Relaxed structures from a DFT study of interstitial C at the coincidence interface of B20 CoSi(001) with Ta-terminated WC-type TaN(0001)

They can include metastable forms and reference structures, such as a clean host or a free molecule. Learned potentials proposed many of the starting structures, and made any amorphous part.

A slab (CCo80N63Si80Ta84, net moment 1.6 μB), relaxed in r2SCAN with the first 74 atoms held:
308
Lattice="8.7644 0 0 -4.3822 17.5288 0 0 0 33.45" pbc="T T F"
N 7.292 2.448 13.733
N 1.429 2.474 13.706
N 4.379 2.505 13.719
N -0.018 4.941 13.67
N 2.913 4.954 13.697
N 5.825 4.983 13.695
N -1.473 7.415 13.727
N 1.437 7.44 13.696
N 0.001 9.927 13.716
N 5.828 0.007 13.765
N 4.38 7.473 13.751
N 2.921 9.933 13.775
N 5.842 9.959 13.778
N -1.463 12.439 13.833
N 1.44 12.474 13.785
N 0.008 15.025 13.794
N -1.473 17.503 13.765
N 4.363 17.49 13.776
N 4.381 12.469 13.867
N -2.93 14.991 13.857
N 2.909 14.967 13.851
Ta 2.89 1.722 15.095
Ta 7.297 4.138 15.067
Ta 2.886 6.648 15.109
Ta -1.422 9.074 15.103
Ta 0.023 1.628 15.238
Ta 1.437 4.118 15.25
Ta 4.364 4.226 15.189
Ta 0.008 6.552 15.202
Ta 2.894 11.606 15.223
Ta -1.439 14.159 15.224
Ta -0.01 16.723 15.237
Ta 2.881 16.682 15.194
Ta 5.803 1.726 15.277
Ta 5.821 6.644 15.283
Ta 1.441 9.048 15.258
Ta 4.381 9.159 15.267
Ta 0.008 11.543 15.253
Ta 1.414 14.095 15.29
Ta 5.857 11.592 15.386
Ta 4.412 14.145 15.418
Ta -2.922 16.674 15.365
Co 3.571 2.941 17.19
Co 7.95 3.071 17.195
Co 3.635 7.631 17.232
Co -0.873 7.708 17.216
Si 7.155 0.812 17.318
Si 2.756 5.24 17.264
Si 7.116 5.425 17.272
Si 2.671 0.666 17.35
Si 2.774 9.882 17.358
Si -1.777 9.964 17.398
Co 3.743 12.031 17.443
Co -0.918 12.128 17.419
Co -0.904 16.055 17.429
Co 3.705 16.214 17.409
Si 2.769 14.113 17.507
Si 1.381 12.011 17.594
Si -1.949 14.087 17.613
Si 1.373 16.198 17.593
Si 1.377 7.549 17.685
Si 1.378 2.992 17.815
Si 5.741 3.105 17.772
Co 0.522 5.383 17.993
Co 4.878 5.384 18.036
Si 5.742 7.591 17.963
Co 0.504 9.844 18.002
Co 4.888 0.867 18.053
Co 0.491 0.895 18.177
Co 0.541 14.1 18.211
Si -3.023 16.18 18.212
Co 4.858 9.792 18.264
Si 5.747 11.91 18.281
Co 4.791 14.097 18.467
Ta -0.011 1.605 6.521
Ta 2.911 1.606 6.519
Ta 5.832 1.606 6.52
Ta 1.45 4.12 6.5
Ta 4.372 4.12 6.501
Ta 7.293 4.12 6.5
Ta -0.01 6.638 6.503
Ta 2.912 6.638 6.505
Ta 5.832 6.639 6.506
Ta 1.452 9.15 6.526
Ta -1.471 9.15 6.527
Ta 4.373 9.15 6.531
Ta -0.01 16.633 6.549
Ta 5.833 11.65 6.559
Ta -0.009 11.65 6.553
Ta 2.914 11.65 6.557
Ta -1.471 14.141 6.567
Ta 1.452 14.141 6.565
Ta 4.373 14.141 6.571
Ta -2.932 16.632 6.553
Ta 2.912 16.632 6.551
N 1.449 2.449 7.983
N 4.372 2.449 7.983
N 7.293 2.448 7.983
N -0.011 4.961 7.968
N 2.911 4.962 7.969
N 5.832 4.963 7.97
N -1.471 7.473 7.981
N 1.451 7.473 7.98
N 4.373 7.474 7.984
N -0.009 9.979 8.008
N 2.914 9.98 8.012
N 5.833 9.98 8.014
N -1.471 12.477 8.037
N 1.453 12.477 8.035
N 4.374 12.478 8.041
N -2.932 14.971 8.042
N -0.01 14.971 8.037
N 2.914 14.971 8.04
N -1.472 17.47 8.013
N 1.451 17.47 8.013
N 4.372 17.469 8.015
Ta -0.011 1.618 9.41
Ta 2.91 1.619 9.406
Ta 5.832 1.619 9.409
Ta 1.45 4.126 9.386
Ta 4.371 4.127 9.386
Ta 7.293 4.126 9.384
Ta -0.01 6.635 9.389
Ta 2.912 6.636 9.391
Ta 5.832 6.636 9.394
Ta -1.47 9.142 9.415
Ta 1.452 9.142 9.416
Ta 4.373 9.143 9.423
Ta -0.009 11.644 9.446
Ta -2.932 16.642 9.449
Ta -0.01 16.644 9.441
Ta 2.912 16.643 9.445
Ta 2.914 11.645 9.453
Ta 5.834 11.645 9.458
Ta -1.471 14.144 9.464
Ta 1.452 14.144 9.46
Ta 4.374 14.143 9.473
N 7.291 2.449 10.849
N 1.445 2.458 10.848
N 4.374 2.459 10.848
N -0.008 4.959 10.83
N 2.909 4.96 10.833
N 5.829 4.967 10.833
N -1.474 7.462 10.847
N 1.449 7.468 10.844
N 4.375 7.471 10.854
N -0.005 9.97 10.874
N 2.915 9.971 10.885
N 5.831 9.977 10.888
N -1.473 12.474 10.918
N 1.454 12.477 10.909
N 4.378 12.478 10.93
N -2.933 14.976 10.931
N -0.009 14.978 10.913
N 2.916 14.972 10.923
N -1.475 17.476 10.885
N 1.45 17.483 10.885
N 4.374 17.475 10.892
Ta -0.015 1.62 12.309
Ta 2.909 1.627 12.287
Ta 5.83 1.63 12.315
Ta 1.448 4.129 12.283
Ta 4.371 4.137 12.278
Ta 7.288 4.126 12.259
Ta -0.012 6.624 12.279
Ta 2.912 6.63 12.274
Ta 5.829 6.634 12.3
Ta -1.472 9.127 12.297
Ta 1.456 9.131 12.315
Ta 4.377 9.137 12.333
Ta -0.007 11.636 12.345
Ta 2.91 16.648 12.345
Ta -0.01 16.66 12.341
Ta 2.917 11.637 12.357
Ta 5.835 11.64 12.387
Ta -1.467 14.144 12.375
Ta 1.453 14.145 12.37
Ta 4.375 14.142 12.411
Ta -2.934 16.648 12.371
Co 2.655 4.356 19.347
Co 7.029 4.379 19.321
Si 3.555 2.198 19.438
Si 7.912 2.226 19.433
Si 3.535 6.639 19.415
Si -0.827 6.656 19.398
Co -1.707 8.827 19.431
Co 2.612 8.779 19.383
Co 2.622 17.488 19.43
Si -0.798 11.05 19.536
Co -1.683 17.502 19.518
Si 3.514 11.03 19.58
Co 2.608 13.117 19.561
Si -0.811 15.352 19.624
Si 3.49 15.408 19.644
Co -1.706 13.162 19.663
Si 0.515 4.417 20.171
Si 4.903 4.425 20.193
Si 0.51 8.824 20.215
Si 0.512 0.046 20.339
Si 4.911 0.027 20.292
Co 1.412 2.174 20.322
Co 5.789 2.167 20.292
Co 1.399 6.553 20.293
Co 5.793 6.573 20.281
Si 4.905 8.811 20.308
Co 1.397 10.927 20.434
Si 0.521 13.184 20.38
Co 5.795 10.949 20.451
Si 4.898 13.186 20.495
Co -2.973 15.338 20.51
Co 1.394 15.308 20.482
Co 3.599 3.114 21.577
Co 7.963 3.12 21.562
Si 2.715 5.24 21.616
Si 7.091 5.246 21.61
Co -0.779 7.482 21.573
Co 3.578 7.479 21.587
Si 2.716 0.88 21.704
Si 7.081 0.885 21.694
Si -1.649 9.621 21.701
Si 2.709 9.601 21.711
Co -0.772 11.857 21.729
Co 3.56 11.853 21.728
Co -0.772 16.271 21.73
Co 3.569 16.285 21.723
Si -1.658 14.021 21.823
Si 2.705 14.011 21.802
Si 1.34 3.063 22.444
Si 5.728 3.067 22.448
Co 0.463 5.296 22.49
Co 4.854 5.297 22.492
Si 1.346 7.432 22.459
Si 5.73 7.428 22.45
Co 0.464 0.933 22.57
Co 4.86 0.927 22.571
Co 0.468 9.667 22.571
Co 4.851 9.663 22.581
Si 1.343 11.805 22.585
Si 5.73 11.805 22.59
Si -3.054 16.221 22.582
Si 1.343 16.219 22.581
Co 0.482 14.06 22.668
Co 4.843 14.055 22.665
Co 2.646 4.37 23.777
Co 7.045 4.369 23.785
Co -1.732 8.728 23.815
Co 2.643 8.736 23.846
Co 2.657 0 23.869
Co 7.04 0.013 23.884
Si 3.541 2.245 23.87
Si 7.931 2.255 23.903
Si -0.838 6.601 23.861
Si 3.539 6.609 23.857
Co -1.728 13.125 23.927
Co 2.642 13.125 23.925
Si -0.835 10.972 23.961
Si 3.539 10.964 23.968
Si -0.845 15.376 23.975
Si 3.541 15.386 23.982
Si 0.518 0.07 24.741
Si 4.908 0.07 24.742
Co 1.405 2.22 24.729
Co 5.797 2.23 24.725
Si 0.521 4.419 24.661
Si 4.92 4.45 24.657
Co 1.396 6.56 24.687
Co 5.783 6.59 24.68
Si 0.523 8.792 24.716
Si 4.911 8.8 24.726
Co 1.401 10.947 24.793
Co 5.796 10.936 24.773
Si 0.525 13.187 24.805
Si 4.908 13.183 24.795
Co 1.415 15.348 24.799
Co -2.979 15.36 24.797
Co 3.6 3.151 25.964
Co -0.838 7.495 25.983
Co 3.546 7.494 25.99
Co 7.92 3.189 26.114
Co -0.831 11.871 26.068
Co 3.551 11.876 26.068
Co -0.821 16.287 26.053
Co 3.55 16.305 26.07
Si 2.682 0.864 26.243
Si 2.682 5.296 26.176
Si 7.015 5.338 26.216
Si 7.036 0.905 26.272
Si -1.705 9.63 26.301
Si 2.681 9.634 26.298
Si -1.699 14.036 26.322
Si 2.677 14.036 26.343
Co 0.448 5.262 26.832
Co 4.861 5.344 26.82
Co 0.472 0.978 26.863
Co 4.867 0.986 26.851
Si 1.599 3.038 26.888
Si 5.69 3.159 26.892
Si 1.311 7.466 26.862
Si 5.688 7.492 26.89
Co 0.491 9.679 26.872
Co 4.874 9.686 26.882
Si 1.317 11.879 26.949
Si 5.69 11.869 26.945
Co 0.489 14.103 26.92
Co 4.875 14.103 26.912
Si -3.063 16.287 26.939
Si 1.307 16.295 26.949
C 0.085 3.718 27.663

A slab (CCo80N63Si80Ta84, net moment 1.3 μB), relaxed in r2SCAN with the first 74 atoms held:
308
Lattice="8.7644 0 0 -4.3822 17.5288 0 0 0 33.45" pbc="T T F"
N 7.292 2.448 13.733
N 1.429 2.474 13.706
N 4.379 2.505 13.719
N -0.018 4.941 13.67
N 2.913 4.954 13.697
N 5.825 4.983 13.695
N -1.473 7.415 13.727
N 1.437 7.44 13.696
N 0.001 9.927 13.716
N 5.828 0.007 13.765
N 4.38 7.473 13.751
N 2.921 9.933 13.775
N 5.842 9.959 13.778
N -1.463 12.439 13.833
N 1.44 12.474 13.785
N 0.008 15.025 13.794
N -1.473 17.503 13.765
N 4.363 17.49 13.776
N 4.381 12.469 13.867
N -2.93 14.991 13.857
N 2.909 14.967 13.851
Ta 2.89 1.722 15.095
Ta 7.297 4.138 15.067
Ta 2.886 6.648 15.109
Ta -1.422 9.074 15.103
Ta 0.023 1.628 15.238
Ta 1.437 4.118 15.25
Ta 4.364 4.226 15.189
Ta 0.008 6.552 15.202
Ta 2.894 11.606 15.223
Ta -1.439 14.159 15.224
Ta -0.01 16.723 15.237
Ta 2.881 16.682 15.194
Ta 5.803 1.726 15.277
Ta 5.821 6.644 15.283
Ta 1.441 9.048 15.258
Ta 4.381 9.159 15.267
Ta 0.008 11.543 15.253
Ta 1.414 14.095 15.29
Ta 5.857 11.592 15.386
Ta 4.412 14.145 15.418
Ta -2.922 16.674 15.365
Co 3.571 2.941 17.19
Co 7.95 3.071 17.195
Co 3.635 7.631 17.232
Co -0.873 7.708 17.216
Si 7.155 0.812 17.318
Si 2.756 5.24 17.264
Si 7.116 5.425 17.272
Si 2.671 0.666 17.35
Si 2.774 9.882 17.358
Si -1.777 9.964 17.398
Co 3.743 12.031 17.443
Co -0.918 12.128 17.419
Co -0.904 16.055 17.429
Co 3.705 16.214 17.409
Si 2.769 14.113 17.507
Si 1.381 12.011 17.594
Si -1.949 14.087 17.613
Si 1.373 16.198 17.593
Si 1.377 7.549 17.685
Si 1.378 2.992 17.815
Si 5.741 3.105 17.772
Co 0.522 5.383 17.993
Co 4.878 5.384 18.036
Si 5.742 7.591 17.963
Co 0.504 9.844 18.002
Co 4.888 0.867 18.053
Co 0.491 0.895 18.177
Co 0.541 14.1 18.211
Si -3.023 16.18 18.212
Co 4.858 9.792 18.264
Si 5.747 11.91 18.281
Co 4.791 14.097 18.467
C 7.293 5.789 5.352
Ta -0.007 1.586 6.527
Ta 2.911 1.582 6.534
Ta 5.829 1.587 6.526
Ta 1.501 4.078 6.511
Ta 4.321 4.078 6.512
Ta 7.293 4.062 6.453
Ta 2.912 6.639 6.505
Ta 0.026 6.668 6.45
Ta 5.797 6.667 6.453
Ta -1.471 9.22 6.531
Ta 1.455 9.17 6.528
Ta 4.37 9.169 6.533
Ta -0.009 16.622 6.55
Ta -0.011 11.671 6.564
Ta 2.913 11.667 6.554
Ta 5.835 11.671 6.57
Ta -1.471 14.145 6.573
Ta 1.451 14.146 6.569
Ta 4.374 14.146 6.575
Ta -2.933 16.622 6.553
Ta 2.912 16.626 6.556
N -0.006 4.955 7.937
N 5.827 4.956 7.939
N 1.453 2.435 7.988
N 4.368 2.435 7.988
N 7.293 2.413 7.983
N 2.911 4.95 7.97
N -1.471 7.486 7.952
N 1.475 7.489 7.972
N 4.348 7.49 7.975
N -0.009 9.994 8.01
N 2.913 9.988 8.009
N 5.832 9.995 8.016
N -1.471 12.487 8.048
N 1.453 12.482 8.039
N 4.373 12.483 8.046
N -2.933 14.971 8.049
N -0.009 14.971 8.043
N 2.914 14.97 8.046
N -1.472 17.462 8.018
N 1.451 17.464 8.016
N 4.373 17.463 8.019
Ta -0.011 1.613 9.416
Ta 2.91 1.612 9.416
Ta 5.832 1.614 9.415
Ta 1.445 4.125 9.388
Ta 4.376 4.126 9.388
Ta 7.292 4.124 9.368
Ta -0.011 6.636 9.371
Ta 2.912 6.635 9.392
Ta 5.832 6.637 9.376
Ta -1.47 9.143 9.414
Ta 1.451 9.146 9.417
Ta 4.374 9.147 9.424
Ta -0.01 16.641 9.445
Ta 2.912 16.639 9.45
Ta -0.008 11.65 9.454
Ta 2.914 11.647 9.455
Ta 5.833 11.65 9.466
Ta -1.471 14.145 9.471
Ta 1.453 14.144 9.466
Ta 4.373 14.144 9.478
Ta -2.933 16.639 9.453
N 7.291 2.45 10.845
N -0.011 4.961 10.818
N 2.908 4.959 10.831
N 5.832 4.969 10.821
N -1.473 7.459 10.834
N 1.448 7.467 10.836
N 4.377 7.47 10.846
N 1.445 2.458 10.85
N 4.375 2.459 10.851
N -0.005 9.97 10.874
N 2.915 9.971 10.882
N 5.831 9.977 10.889
N -1.473 12.475 10.924
N 1.454 12.477 10.913
N 4.377 12.478 10.934
N -2.934 14.976 10.935
N -0.008 14.978 10.918
N 2.916 14.972 10.926
N -1.475 17.474 10.889
N 1.45 17.482 10.887
N 4.374 17.475 10.894
Ta -0.016 1.62 12.311
Ta 2.909 1.628 12.29
Ta 5.83 1.631 12.316
Ta 1.447 4.13 12.283
Ta 4.371 4.138 12.278
Ta 7.288 4.127 12.254
Ta -0.012 6.623 12.273
Ta 2.912 6.63 12.273
Ta 5.83 6.634 12.294
Ta -1.471 9.126 12.296
Ta 1.455 9.13 12.315
Ta 4.377 9.136 12.332
Ta -0.007 11.635 12.348
Ta 2.91 16.648 12.348
Ta -0.01 16.66 12.344
Ta 2.917 11.637 12.358
Ta 5.835 11.64 12.39
Ta -1.467 14.144 12.379
Ta 1.453 14.145 12.373
Ta 4.375 14.142 12.414
Ta -2.934 16.648 12.374
Co 2.654 4.357 19.347
Co 7.028 4.379 19.321
Si 3.553 2.198 19.438
Si 7.912 2.226 19.433
Si 3.536 6.64 19.416
Si -0.827 6.656 19.399
Co -1.704 8.826 19.434
Co 2.613 8.778 19.385
Co 2.62 17.488 19.428
Si -0.799 11.05 19.538
Co -1.684 17.503 19.516
Si 3.517 11.028 19.581
Co 2.609 13.116 19.56
Si -0.813 15.351 19.624
Si 3.489 15.406 19.643
Co -1.705 13.165 19.66
Si 0.515 4.417 20.173
Si 4.903 4.428 20.193
Si 0.512 8.826 20.217
Si 0.512 0.044 20.337
Si 4.908 0.025 20.29
Co 1.41 2.176 20.325
Co 5.784 2.165 20.296
Co 1.396 6.552 20.296
Co 5.795 6.572 20.285
Si 4.909 8.812 20.31
Co 1.401 10.927 20.434
Si 0.521 13.18 20.377
Co 5.795 10.949 20.454
Si 4.9 13.184 20.494
Co -2.974 15.337 20.509
Co 1.391 15.304 20.483
Co 3.606 3.117 21.578
Co 7.964 3.119 21.563
Si 2.716 5.241 21.619
Si 7.094 5.246 21.612
Co -0.77 7.484 21.58
Co 3.587 7.478 21.588
Si 2.715 0.881 21.702
Si 7.08 0.88 21.69
Si -1.645 9.624 21.704
Si 2.712 9.599 21.713
Co -0.768 11.862 21.735
Co 3.563 11.852 21.728
Co -0.77 16.271 21.731
Co 3.57 16.282 21.72
Si -1.659 14.021 21.821
Si 2.707 14.009 21.801
Si 1.337 3.064 22.448
Si 5.727 3.063 22.452
Co 0.469 5.3 22.49
Co 4.853 5.295 22.501
Si 1.354 7.43 22.465
Si 5.731 7.42 22.464
Co 0.463 0.926 22.565
Co 4.855 0.926 22.567
Co 0.472 9.66 22.578
Co 4.855 9.661 22.588
Si 1.346 11.801 22.585
Si 5.734 11.804 22.59
Si -3.055 16.218 22.582
Si 1.341 16.217 22.579
Co 0.478 14.058 22.672
Co 4.845 14.052 22.666
Co 2.652 4.367 23.777
Co 7.04 4.373 23.779
Co -1.726 8.722 23.815
Co 2.656 8.73 23.846
Co 2.656 0.002 23.862
Co 7.036 0.005 23.873
Si 3.545 2.248 23.882
Si 7.924 2.247 23.881
Si -0.828 6.596 23.875
Si 3.55 6.6 23.874
Co -1.724 13.124 23.927
Co 2.643 13.125 23.923
Si -0.827 10.972 23.962
Si 3.545 10.965 23.969
Si -0.843 15.383 23.981
Si 3.543 15.386 23.98
Si 0.52 0.068 24.746
Si 4.907 0.072 24.748
Co 1.411 2.214 24.707
Co 5.794 2.216 24.71
Si 0.53 4.433 24.676
Si 4.916 4.433 24.677
Co 1.415 6.57 24.698
Co 5.798 6.574 24.701
Si 0.538 8.794 24.725
Si 4.921 8.793 24.731
Co 5.806 10.934 24.774
Co 1.409 10.951 24.792
Si 0.529 13.187 24.807
Si 4.91 13.183 24.796
Co 1.415 15.348 24.794
Co -2.975 15.359 24.795
Co 3.551 3.151 25.977
Co 7.933 3.15 25.978
Co -0.827 7.501 25.987
Co 3.558 7.495 25.993
Co -0.832 11.876 26.069
Co 3.553 11.879 26.066
Co -0.83 16.304 26.055
Co 3.544 16.301 26.062
Si 2.676 0.93 26.285
Si 7.057 0.928 26.284
Si 2.676 5.28 26.252
Si 7.059 5.279 26.252
Si -1.7 9.631 26.311
Si 2.685 9.63 26.298
Si -1.698 14.047 26.328
Si 2.679 14.042 26.341
Co 0.489 5.334 26.817
Co 4.873 5.333 26.818
Co 0.488 0.984 26.857
Co 4.871 0.987 26.858
Si 1.312 3.145 26.867
Si 5.694 3.146 26.871
Si 1.319 7.485 26.881
Si 5.699 7.485 26.889
Co 0.494 9.694 26.872
Co 4.878 9.688 26.883
Si 1.319 11.889 26.948
Si 5.69 11.873 26.946
Co 0.489 14.11 26.917
Co 4.876 14.11 26.911
Si -3.071 16.304 26.932
Si 1.308 16.302 26.941

A slab (Co80N63Si80Ta84, net moment 0.5 μB), relaxed in r2SCAN with the first 74 atoms held:
307
Lattice="8.7644 0 0 -4.3822 17.5288 0 0 0 33.45" pbc="T T F"
N 7.292 2.448 13.733
N 1.429 2.474 13.706
N 4.379 2.505 13.719
N -0.018 4.941 13.67
N 2.913 4.954 13.697
N 5.825 4.983 13.695
N -1.473 7.415 13.727
N 1.437 7.44 13.696
N 0.001 9.927 13.716
N 5.828 0.007 13.765
N 4.38 7.473 13.751
N 2.921 9.933 13.775
N 5.842 9.959 13.778
N -1.463 12.439 13.833
N 1.44 12.474 13.785
N 0.008 15.025 13.794
N -1.473 17.503 13.765
N 4.363 17.49 13.776
N 4.381 12.469 13.867
N -2.93 14.991 13.857
N 2.909 14.967 13.851
Ta 2.89 1.722 15.095
Ta 7.297 4.138 15.067
Ta 2.886 6.648 15.109
Ta -1.422 9.074 15.103
Ta 0.023 1.628 15.238
Ta 1.437 4.118 15.25
Ta 4.364 4.226 15.189
Ta 0.008 6.552 15.202
Ta 2.894 11.606 15.223
Ta -1.439 14.159 15.224
Ta -0.01 16.723 15.237
Ta 2.881 16.682 15.194
Ta 5.803 1.726 15.277
Ta 5.821 6.644 15.283
Ta 1.441 9.048 15.258
Ta 4.381 9.159 15.267
Ta 0.008 11.543 15.253
Ta 1.414 14.095 15.29
Ta 5.857 11.592 15.386
Ta 4.412 14.145 15.418
Ta -2.922 16.674 15.365
Co 3.571 2.941 17.19
Co 7.95 3.071 17.195
Co 3.635 7.631 17.232
Co -0.873 7.708 17.216
Si 7.155 0.812 17.318
Si 2.756 5.24 17.264
Si 7.116 5.425 17.272
Si 2.671 0.666 17.35
Si 2.774 9.882 17.358
Si -1.777 9.964 17.398
Co 3.743 12.031 17.443
Co -0.918 12.128 17.419
Co -0.904 16.055 17.429
Co 3.705 16.214 17.409
Si 2.769 14.113 17.507
Si 1.381 12.011 17.594
Si -1.949 14.087 17.613
Si 1.373 16.198 17.593
Si 1.377 7.549 17.685
Si 1.378 2.992 17.815
Si 5.741 3.105 17.772
Co 0.522 5.383 17.993
Co 4.878 5.384 18.036
Si 5.742 7.591 17.963
Co 0.504 9.844 18.002
Co 4.888 0.867 18.053
Co 0.491 0.895 18.177
Co 0.541 14.1 18.211
Si -3.023 16.18 18.212
Co 4.858 9.792 18.264
Si 5.747 11.91 18.281
Co 4.791 14.097 18.467
Ta -0.011 1.605 6.521
Ta 2.911 1.606 6.519
Ta 5.832 1.606 6.52
Ta 1.45 4.12 6.5
Ta 4.372 4.12 6.501
Ta 7.293 4.12 6.5
Ta -0.01 6.638 6.503
Ta 2.912 6.638 6.504
Ta 5.832 6.638 6.506
Ta -1.471 9.15 6.527
Ta 1.452 9.15 6.526
Ta 4.373 9.15 6.531
Ta -0.01 16.633 6.549
Ta -0.009 11.65 6.553
Ta 2.914 11.65 6.557
Ta 5.833 11.65 6.559
Ta -1.471 14.141 6.567
Ta 1.452 14.141 6.565
Ta 4.373 14.141 6.571
Ta -2.932 16.632 6.553
Ta 2.912 16.632 6.551
N 1.449 2.449 7.983
N 4.371 2.449 7.983
N 7.293 2.448 7.983
N -0.011 4.961 7.968
N 2.911 4.962 7.969
N 5.832 4.963 7.97
N -1.471 7.473 7.981
N 1.451 7.473 7.98
N 4.373 7.474 7.984
N -0.009 9.979 8.008
N 2.914 9.98 8.012
N 5.833 9.98 8.014
N -1.471 12.477 8.037
N 1.453 12.477 8.035
N 4.374 12.478 8.041
N -2.932 14.971 8.042
N -0.01 14.971 8.037
N 2.914 14.971 8.04
N -1.472 17.47 8.013
N 1.451 17.47 8.013
N 4.372 17.469 8.015
Ta -0.011 1.618 9.41
Ta 2.91 1.619 9.406
Ta 5.832 1.619 9.409
Ta 1.45 4.126 9.386
Ta 4.371 4.127 9.386
Ta 7.293 4.126 9.384
Ta -0.01 6.635 9.389
Ta 2.912 6.636 9.391
Ta 5.832 6.636 9.394
Ta -1.47 9.142 9.415
Ta 1.452 9.142 9.416
Ta 4.373 9.143 9.423
Ta -0.009 11.644 9.446
Ta -2.932 16.642 9.449
Ta -0.01 16.644 9.441
Ta 2.912 16.643 9.445
Ta 2.914 11.645 9.453
Ta 5.834 11.645 9.458
Ta -1.471 14.144 9.465
Ta 1.452 14.144 9.46
Ta 4.374 14.143 9.473
N 7.291 2.449 10.849
N 1.445 2.458 10.848
N 4.374 2.459 10.848
N -0.008 4.959 10.83
N 2.909 4.96 10.833
N 5.829 4.967 10.833
N -1.474 7.461 10.847
N 1.449 7.468 10.844
N 4.375 7.471 10.854
N -0.005 9.97 10.874
N 2.915 9.971 10.885
N 5.831 9.977 10.888
N -1.473 12.474 10.918
N 1.454 12.477 10.909
N 4.378 12.478 10.93
N -2.933 14.976 10.931
N -0.009 14.978 10.913
N 2.916 14.972 10.923
N -1.475 17.476 10.885
N 1.45 17.483 10.885
N 4.374 17.475 10.892
Ta -0.015 1.62 12.31
Ta 2.909 1.627 12.287
Ta 5.83 1.631 12.315
Ta 1.448 4.129 12.283
Ta 4.371 4.137 12.278
Ta 7.288 4.126 12.259
Ta -0.012 6.624 12.279
Ta 2.912 6.63 12.274
Ta 5.829 6.634 12.3
Ta -1.472 9.127 12.297
Ta 1.456 9.131 12.315
Ta 4.377 9.137 12.333
Ta -0.007 11.636 12.345
Ta 2.91 16.648 12.345
Ta -0.01 16.66 12.341
Ta 2.917 11.637 12.357
Ta 5.835 11.64 12.387
Ta -1.467 14.144 12.376
Ta 1.453 14.145 12.37
Ta 4.375 14.142 12.411
Ta -2.934 16.648 12.371
Co 2.654 4.357 19.348
Co 7.028 4.379 19.321
Si 3.553 2.198 19.438
Si 7.911 2.226 19.433
Si 3.535 6.64 19.416
Si -0.827 6.656 19.399
Co -1.705 8.826 19.434
Co 2.613 8.778 19.385
Co 2.62 17.488 19.428
Si -0.799 11.05 19.538
Co -1.684 17.503 19.516
Si 3.516 11.029 19.581
Co 2.608 13.116 19.561
Si -0.813 15.351 19.624
Si 3.489 15.407 19.643
Co -1.705 13.164 19.662
Si 0.515 4.417 20.173
Si 4.902 4.428 20.192
Si 0.512 8.826 20.216
Si 0.512 0.044 20.337
Si 4.908 0.025 20.29
Co 1.41 2.176 20.324
Co 5.784 2.165 20.296
Co 1.396 6.553 20.295
Co 5.794 6.572 20.285
Si 4.908 8.812 20.31
Co 1.4 10.926 20.434
Si 0.521 13.181 20.378
Co 5.795 10.948 20.453
Si 4.9 13.184 20.494
Co -2.973 15.337 20.509
Co 1.392 15.305 20.482
Co 3.605 3.117 21.578
Co 7.964 3.119 21.562
Si 2.715 5.241 21.618
Si 7.094 5.247 21.611
Co -0.771 7.484 21.579
Co 3.587 7.478 21.588
Si 2.715 0.881 21.702
Si 7.08 0.88 21.69
Si -1.645 9.623 21.704
Si 2.713 9.6 21.712
Co -0.768 11.86 21.733
Co 3.563 11.852 21.729
Co -0.77 16.271 21.73
Co 3.57 16.283 21.72
Si -1.659 14.021 21.822
Si 2.706 14.01 21.801
Si 1.337 3.065 22.448
Si 5.727 3.064 22.451
Co 0.468 5.301 22.49
Co 4.852 5.295 22.5
Si 1.354 7.43 22.464
Si 5.731 7.421 22.463
Co 0.463 0.926 22.565
Co 4.855 0.927 22.567
Co 0.472 9.662 22.577
Co 4.855 9.661 22.587
Si 1.345 11.802 22.585
Si 5.734 11.804 22.59
Si -3.055 16.218 22.583
Si 1.341 16.218 22.579
Co 0.479 14.059 22.671
Co 4.844 14.053 22.666
Co 2.652 4.368 23.777
Co 7.039 4.373 23.778
Co -1.726 8.723 23.816
Co 2.655 8.731 23.845
Co 2.656 0.002 23.862
Co 7.036 0.006 23.873
Si 3.545 2.248 23.881
Si 7.924 2.248 23.881
Si -0.829 6.597 23.873
Si 3.55 6.6 23.874
Co -1.725 13.124 23.927
Co 2.643 13.125 23.923
Si -0.828 10.973 23.963
Si 3.544 10.965 23.969
Si -0.844 15.383 23.98
Si 3.542 15.386 23.98
Si 0.52 0.068 24.746
Si 4.907 0.072 24.747
Co 1.411 2.215 24.706
Co 5.794 2.217 24.71
Si 0.53 4.434 24.675
Si 4.915 4.434 24.677
Co 1.414 6.571 24.698
Co 5.797 6.575 24.7
Si 0.537 8.794 24.725
Si 4.921 8.794 24.73
Co 5.805 10.935 24.775
Co 1.408 10.952 24.792
Si 0.528 13.188 24.807
Si 4.91 13.184 24.796
Co 1.414 15.348 24.794
Co -2.976 15.36 24.795
Co 3.551 3.151 25.977
Co 7.933 3.151 25.977
Co -0.827 7.501 25.987
Co 3.558 7.496 25.992
Co -0.833 11.877 26.07
Co 3.553 11.88 26.067
Co -0.831 16.305 26.055
Co 3.544 16.302 26.062
Si 2.675 0.931 26.284
Si 7.056 0.928 26.284
Si 2.676 5.28 26.252
Si 7.058 5.28 26.251
Si -1.7 9.631 26.309
Si 2.685 9.631 26.298
Si -1.698 14.048 26.328
Si 2.678 14.043 26.341
Co 0.488 5.334 26.817
Co 4.872 5.334 26.817
Co 0.488 0.985 26.856
Co 4.87 0.988 26.858
Si 1.311 3.146 26.866
Si 5.694 3.147 26.87
Si 1.318 7.486 26.881
Si 5.699 7.486 26.888
Co 0.494 9.694 26.871
Co 4.877 9.688 26.883
Si 1.319 11.89 26.948
Si 5.689 11.875 26.947
Co 0.488 14.111 26.917
Co 4.876 14.111 26.91
Si -3.072 16.305 26.932
Si 1.307 16.302 26.941
